Relaxed structures from a DFT study of interstitial H near the interface of amorphous HfO2 on amorphous InGaZnO4

They can include metastable forms and reference structures, such as a clean host or a free molecule. Learned potentials proposed many of the starting structures, and made any amorphous part.

A periodic cell (Ga40HHf80In40O320Zn40, charge -1), relaxed in HSE06:
521
Lattice="11 11 0 -11 11 0 0 0 26.3517" pbc="T T T"
O -4.946 8.41 0.106
O 6.056 8.425 0.108
O -3.098 12.066 0.051
O 7.89 12.076 0.056
In -9.278 9.319 0.239
In 1.717 9.33 0.243
O 4.351 5.744 0.435
O 4.362 16.724 0.43
O -5.812 11.089 0.474
O 5.19 11.103 0.473
Ga 0.862 4.343 0.722
O -7.567 8.279 0.664
O 3.43 8.294 0.665
Ga 0.861 15.329 0.718
In -1.449 2.147 0.903
O -0.613 5.617 0.88
In -1.427 13.122 0.908
O -0.611 16.599 0.874
Zn -5.776 13.029 1.007
Zn 5.238 13.04 1.01
O 0.188 7.986 1.123
O 0.209 18.965 1.118
O -3.343 9.785 1.512
O 7.665 9.801 1.513
Zn -4.028 7.49 1.593
Zn 6.972 7.469 1.571
O -3.816 5.42 1.69
O -3.813 16.408 1.666
In -6.158 9.564 1.81
In 4.85 9.573 1.802
O -10.259 10.293 1.847
In -1.299 9.555 1.871
O 0.75 10.304 1.853
In -9.124 12.035 1.914
In 1.891 12.046 1.911
In -1.297 20.537 1.855
O 0.774 2.85 1.994
O 1.836 5.38 1.981
O 0.753 13.837 1.986
O 1.846 16.365 1.974
Zn -3.73 11.597 2.052
Zn 7.277 11.608 2.064
Ga -2 5.518 2.22
In 3.629 6.614 2.208
O -7.36 13.142 2.202
O 3.65 13.161 2.201
Ga -2.003 16.503 2.216
In 3.636 17.607 2.196
O -2.222 7.451 2.312
O -2.214 18.449 2.278
O -4.383 13.414 2.361
O 6.615 13.428 2.379
Ga 0.642 6.779 2.46
Ga 0.652 17.76 2.457
O -1.757 3.677 2.629
O -1.73 11.852 2.64
O -1.764 14.659 2.634
O 9.258 11.891 2.662
O -5.65 7.75 2.777
O 5.357 7.758 2.759
O -7.799 10.434 2.809
O 3.216 10.451 2.808
Zn 2.945 3.774 2.894
Zn 2.965 14.79 2.901
Zn -4.806 15.212 2.91
Zn 6.205 15.221 2.941
O 1.977 7.839 3.106
O 1.982 18.819 3.116
O 4.493 4.888 3.444
O -5.151 10.84 3.384
O 5.86 10.849 3.39
O 4.508 15.909 3.475
O -0.538 5.935 3.63
Ga -9.367 9.61 3.565
Ga 1.646 9.63 3.564
O -0.542 16.922 3.618
Zn -6.77 11.918 3.703
Zn 4.243 11.934 3.704
In 0.109 3.863 3.789
Zn -2.85 13.443 3.84
Zn 8.171 13.46 3.849
In 0.106 14.847 3.799
O -0.708 9.296 3.922
O -0.698 20.293 3.908
O -9.776 11.602 4.089
O 1.234 11.609 4.09
O -3.364 17.007 4.448
O -3.343 5.992 4.537
In -1.892 7.604 4.518
In -1.886 18.598 4.496
O 1.996 4.024 4.583
In -0.799 11.377 4.588
In 10.198 11.366 4.586
O 2 15.024 4.573
In -5.214 7.186 4.746
In 5.793 7.217 4.726
Ga -4.162 10.377 4.834
Ga 6.851 10.389 4.838
O 3.69 6.856 4.903
O -3.724 8.647 4.967
O 7.295 8.66 4.968
O -4.251 14.287 4.992
O 6.785 14.29 5.029
O 3.681 17.856 4.959
O -0.793 2.638 5.174
O -2.832 11.675 5.195
O 8.184 11.674 5.232
O -0.777 13.62 5.182
O -8.924 9.441 5.419
O 2.093 9.445 5.411
O -7.26 12.687 5.39
O 3.754 12.704 5.392
In 3.638 4.864 5.528
In 3.618 15.861 5.558
Ga -3.748 15.84 5.814
Ga -3.744 4.827 5.903
Ga -7.987 8.041 6.145
Ga 3.019 8.028 6.1
In -8.973 11.6 6.082
In 2.03 11.623 6.085
Zn -5.57 13.158 6.053
Zn 5.442 13.165 6.063
O -5.361 5.632 6.317
O 5.639 5.643 6.269
O -5.021 11.087 6.315
O 5.986 11.09 6.318
O -1.079 18.495 6.425
O -1.078 7.484 6.454
O -0.014 10.713 6.463
O -0.037 21.737 6.482
O -6.239 8.484 6.734
O 4.765 8.478 6.699
Zn 0.403 8.765 6.751
Zn 0.374 19.782 6.759
Ga -0.362 3.034 6.922
Ga -0.377 14.044 6.951
Ga -3.255 11.963 7.065
Ga 7.741 11.97 7.086
O 1.832 7.388 7.32
O 0.106 15.774 7.314
O -2.656 15.903 7.263
O 0.083 4.744 7.386
O -2.67 4.894 7.403
O 1.826 18.449 7.389
O 3.312 4.507 7.546
Ga 4.888 10.146 7.461
Ga -6.098 10.151 7.485
O 1.001 1.909 7.585
Ga -1.222 6.071 7.573
O 1.01 12.915 7.584
O 3.293 15.532 7.57
Ga -1.22 17.068 7.55
Zn -5.438 6.98 7.748
Zn 5.557 6.965 7.717
O -7.843 10.72 7.703
O 3.149 10.709 7.692
O -1.812 13.11 7.705
O -4.529 13.24 7.687
O 6.484 13.247 7.697
O -1.801 2.166 7.759
O -2.553 10.53 7.984
Zn 1.75 5.591 8.064
O 8.462 10.585 8.059
Zn 1.725 16.62 8.091
In -0.617 11.334 8.37
In 10.394 11.384 8.424
O -3.823 7.326 8.722
O 7.186 7.28 8.686
O 0.644 9.468 8.794
In -3.227 14.513 8.85
O 0.609 20.568 8.823
In -3.199 3.46 8.929
O 5.766 10.412 9.021
Zn 2.028 2.275 9.138
O -5.236 10.422 9.056
O 4.503 6.455 9.243
Ga -8.616 10.014 9.25
Ga 2.39 9.995 9.25
Zn 2.014 13.236 9.171
O -0.676 17.754 9.241
Ga 4.189 4.546 9.258
O -0.711 6.601 9.313
In -3.396 9.237 9.317
In 7.561 9.19 9.255
Ga 4.193 15.536 9.266
O 4.508 17.438 9.277
Zn -5.464 12.41 9.442
Zn 5.498 12.387 9.449
O -7.072 13.686 9.546
O 3.938 13.683 9.54
O -1.642 15.103 9.927
Ga -0.054 8.274 10.032
O -7.371 8.908 10.011
O 3.647 8.907 10.017
O -4.941 15.496 10.006
O 6.111 15.492 10.003
Ga -0.084 19.356 10.041
O 2.412 5.38 10.09
O 2.383 16.402 10.107
O -8.88 11.48 10.272
O 2.192 11.456 10.287
O -0.848 11.672 10.327
O 7.169 12.969 10.284
O -3.816 13.054 10.291
O 10.065 11.903 10.385
In 6.338 6.589 10.544
Ga 3.174 7.13 10.535
Ga 3.148 18.133 10.546
O -2.003 3.965 10.619
In -4.666 6.614 10.557
O -1.683 8.885 10.572
Ga -1.329 16.695 10.643
O -1.723 20.013 10.583
Ga -1.391 5.697 10.791
O 1.34 2.774 10.924
O 1.39 13.731 10.964
O 1.418 7.852 11.065
O -4.498 8.791 11.11
O 6.491 8.765 11.076
Ga -6.079 9.816 11.085
Ga 4.917 9.829 11.123
O 1.393 18.918 11.067
O -6.048 11.656 11.253
O 5.049 11.654 11.297
In 8.303 11.681 11.372
Zn -10.391 11.6 11.543
Zn 0.661 11.585 11.548
In -2.459 12.089 11.528
Ga 1.694 4.422 11.624
O -2.836 6.426 11.638
In 3.398 12.845 11.579
In -7.684 12.863 11.551
Ga 1.693 15.402 11.632
O -2.79 17.358 11.553
Zn -4.377 14.331 11.711
Zn 6.782 14.391 11.696
O -0.008 5.213 11.907
O 4.552 6.716 11.868
O -6.455 6.759 11.883
O -0.028 16.203 11.882
O 3.504 14.938 12.117
O 3.474 3.924 12.159
H -5.078 12.078 12.356
In -1.144 14.283 12.404
In -1.148 3.253 12.479
In -2.382 8.509 12.519
In -2.416 19.411 12.497
O 0.386 9.943 12.602
O 0.284 20.956 12.569
O 4.254 9.409 12.81
O -6.709 9.465 12.805
Ga 4.454 5.224 12.912
O -4.415 12.591 12.922
O 7.915 13.175 12.894
Ga 4.457 16.238 12.888
Ga 1.074 8.303 12.957
O 8.109 10.493 13.004
O -2.685 10.61 12.989
Ga 1.038 19.325 12.952
O -0.243 1.566 13.18
O -0.12 12.528 13.236
O -4.821 15.515 13.182
O 6.185 15.557 13.161
O -8.367 12.044 13.324
O -0.598 7.481 13.357
O 2.755 12.075 13.388
O 2.005 17.708 13.438
O -0.619 18.488 13.354
O 2.022 6.69 13.464
Zn -5.454 8.275 13.513
Zn 5.535 8.25 13.518
O 1.148 3.909 13.598
O 1.19 14.944 13.586
Zn -3.237 5.849 13.72
Zn -3.226 16.757 13.697
O 7.236 7.589 13.778
O -3.724 7.707 13.836
Zn -0.758 10.728 13.917
Zn 10.223 10.719 13.928
O -1.615 4.618 13.996
O -1.59 15.62 14.023
Hf 0.225 5.732 14.133
Zn -7.752 10.336 14.134
Hf 0.213 16.731 14.123
Zn 3.269 10.33 14.158
Hf 1.427 13.132 14.45
Hf 1.398 2.113 14.474
Hf 7.402 11.985 14.629
O 4.248 5.504 14.737
Hf -3.699 11.87 14.735
O 4.244 16.516 14.717
O 1.84 19.861 14.73
O 1.87 8.843 14.774
O 5.651 13.272 15.086
Hf 2.992 7.14 15.292
O -6.277 8.181 15.337
O 4.735 8.189 15.348
O -5.398 13.264 15.311
Hf 2.972 18.147 15.258
O -2.067 10.824 15.442
O 8.935 10.894 15.389
Hf 5.667 15.25 15.4
O -10.37 11.319 15.507
Hf -5.338 15.24 15.456
O 0.685 11.315 15.557
O -2.572 13.342 15.595
O -3.657 5.211 15.668
O 6.081 10.838 15.722
O 8.411 13.366 15.721
O -3.65 16.177 15.669
O 1.642 5.668 15.837
O -4.974 10.782 15.796
O 1.637 16.689 15.82
O 0.058 2.795 15.94
O -0.8 6.014 15.918
O -8.182 13.581 15.893
O 2.877 13.618 15.885
O 0.094 13.793 15.939
O -0.803 17.012 15.927
O -7.712 10.721 16.048
O 3.367 10.718 16.084
Hf -1.818 4.274 16.192
Hf -1.807 15.254 16.18
Hf -1.007 12.128 16.534
Hf 4.501 12.276 16.53
Hf -1.027 1.153 16.571
Hf -6.557 12.24 16.627
Hf 1.316 9.735 16.72
Hf -9.682 9.754 16.71
Hf -5.178 8.977 16.824
Hf 5.833 9.057 16.797
O 7.507 8.065 16.94
O -3.497 8.002 16.961
O -0.193 8.259 17.145
O 2.4 18.877 17.138
O -0.198 19.27 17.135
O 2.408 7.846 17.164
O 5.399 15.292 17.344
O -5.604 15.362 17.396
Hf 0.585 17.416 17.437
Hf 1.734 3.352 17.503
Hf 0.595 6.412 17.45
Hf 1.746 14.339 17.492
O -0.128 4.343 17.661
O -0.122 15.342 17.658
O -0.534 10.602 17.824
O 10.475 10.614 17.817
O 5.097 7.425 17.943
O -2.695 4.618 17.964
O -5.923 7.398 17.953
O 5.832 12.475 18.047
O -2.697 15.615 17.954
Hf -1.96 8.752 18.142
O -5.165 12.479 18.093
Hf -1.959 19.762 18.137
Hf -4.245 6.091 18.171
Hf -4.27 17.113 18.181
O -1.675 1.977 18.306
O -1.683 12.976 18.255
O -7.54 13.297 18.297
O 3.459 13.283 18.285
O -8.751 10.291 18.361
O 2.248 10.262 18.369
O -5.929 9.932 18.528
O 5.098 9.929 18.546
O 2.093 5.146 18.565
O -3.064 10.383 18.566
O 7.954 10.409 18.561
O 2.092 16.151 18.553
O 1.018 1.995 18.7
O 1.02 12.984 18.69
Hf -7.482 8.511 19.033
Hf 3.537 8.51 19.03
O -2.875 7.18 19.218
Hf -5.782 14.233 19.183
Hf 5.207 14.215 19.157
O -2.872 18.199 19.21
Hf -1.18 3.765 19.309
O -0.415 6.136 19.328
Hf -1.195 14.764 19.282
O -0.418 17.152 19.319
Hf -1.334 11.416 19.622
Hf 9.671 11.408 19.647
O -5.165 5.286 19.716
O 1.663 7.774 19.707
Hf -8.459 11.846 19.723
Hf 2.548 11.845 19.692
O -5.157 16.312 19.746
O 1.655 18.783 19.703
Hf -4.7 11.254 19.762
Hf 6.304 11.257 19.753
O -1.024 8.964 19.97
O -1.021 20.004 19.969
O -4.168 13.527 20.2
O 6.827 13.507 20.178
Hf 1.37 5.772 20.381
O -6.454 12.277 20.402
O 4.55 12.275 20.385
Hf 1.363 16.767 20.366
O -2.371 4.768 20.543
O -2.375 15.774 20.526
O -8.018 9.928 20.63
O 2.986 9.929 20.629
O -10.477 11.181 20.631
O 0.506 11.172 20.617
O 0.405 4.041 20.738
O -6.751 7.604 20.675
O 4.252 7.606 20.68
O -1.3 13.192 20.721
O 0.395 15.044 20.726
O -1.302 2.192 20.759
O -6.835 14.838 20.811
O 4.161 14.831 20.797
Hf -1.747 6.677 20.919
O -2.897 11.168 20.915
O 8.102 11.169 20.924
Hf -1.751 17.671 20.91
Hf 0.788 9.128 21.042
Hf 0.781 20.13 21.053
O -8.735 13.014 21.413
O 2.26 13.002 21.394
O -5.018 9.92 21.451
O 5.987 9.924 21.455
Hf 4.661 5.733 21.613
Hf 4.66 16.72 21.595
Hf -3.488 3.556 21.744
O 0.147 18.031 21.75
O 0.154 7.028 21.754
Hf -3.475 14.579 21.76
Hf 0.37 2.244 21.881
O -3.089 7.824 21.868
Hf 0.365 13.239 21.861
O -3.074 18.825 21.879
O 2.536 5.932 21.992
O 2.533 16.927 21.977
O -4.5 5.218 22.291
Hf -6.82 9.223 22.264
Hf 4.179 9.23 22.26
Hf -6.876 13.338 22.337
Hf 4.116 13.333 22.321
O -4.504 16.224 22.311
Hf -3.099 9.774 22.383
Hf 7.899 9.778 22.393
O 2.071 8.692 22.608
O -0.93 9.549 22.573
O 2.075 19.683 22.609
O -0.922 20.56 22.577
O 4.032 11.232 22.849
O -2.06 5.635 22.863
O -6.967 11.226 22.854
O -4.836 13.443 22.901
O 6.151 13.435 22.889
O -2.07 16.606 22.852
O -5.917 7.39 23.097
O 5.084 7.397 23.102
O -2.297 2.9 23.247
O 4.139 4.291 23.226
O -2.263 13.873 23.223
O 4.139 15.29 23.212
O 0.593 11.82 23.448
Hf 1.529 17.956 23.442
O 0.598 0.823 23.461
O 0.389 3.394 23.536
Hf 1.526 6.968 23.45
O 0.403 14.391 23.521
Hf -3.759 6.731 23.565
Hf -3.757 17.733 23.575
O -2.491 11.118 24.004
O 8.511 11.117 24.016
O -3.751 8.773 24.109
O 7.251 8.776 24.115
Hf -1.32 4.426 24.345
O -7.75 13.112 24.308
O 3.253 13.119 24.3
Hf -1.309 15.413 24.33
Hf -0.604 10.415 24.369
Hf 10.397 10.419 24.378
O -7.036 9.269 24.508
O 3.963 9.278 24.506
O 0.086 6.029 24.593
O -4.881 11.319 24.583
O 6.12 11.322 24.579
Hf -3.659 12.977 24.555
Hf 7.312 13.001 24.574
O 0.088 17.021 24.584
O 2.948 6.355 24.699
O 2.95 17.342 24.694
O -5.114 5.851 24.892
O 0.615 8.638 24.896
Hf -6.879 11.242 24.877
Hf 4.124 11.247 24.874
O -5.115 16.864 24.904
O 0.615 19.633 24.894
Hf 1.193 2.067 25.007
Hf 1.195 13.062 24.993
Hf 3.982 4.371 25.188
Hf 3.982 15.359 25.173
O -2.504 17.373 25.246
O -2.511 6.367 25.255
Hf -6.426 7.424 25.319
Hf 4.572 7.434 25.325
O -2.791 14.621 25.539
O -2.784 3.624 25.581
O 5.547 14.087 25.745
Hf -3.725 10.025 25.783
Hf 7.281 10.036 25.785
O -5.466 14.1 25.766
O -0.206 0.808 25.926
O -0.278 3.341 25.941
Hf -0.849 7.283 25.86
O -1.7 9.253 25.883
O -0.197 11.793 25.916
O -0.281 14.325 25.93
Hf -0.841 18.273 25.859
O -1.692 20.251 25.892
O 2.238 3.701 26.002
O 2.237 14.695 25.995
O -8.626 11.375 26.12
O 2.38 11.384 26.118
Zn -4.177 4.814 26.249
Zn -4.183 15.786 26.235
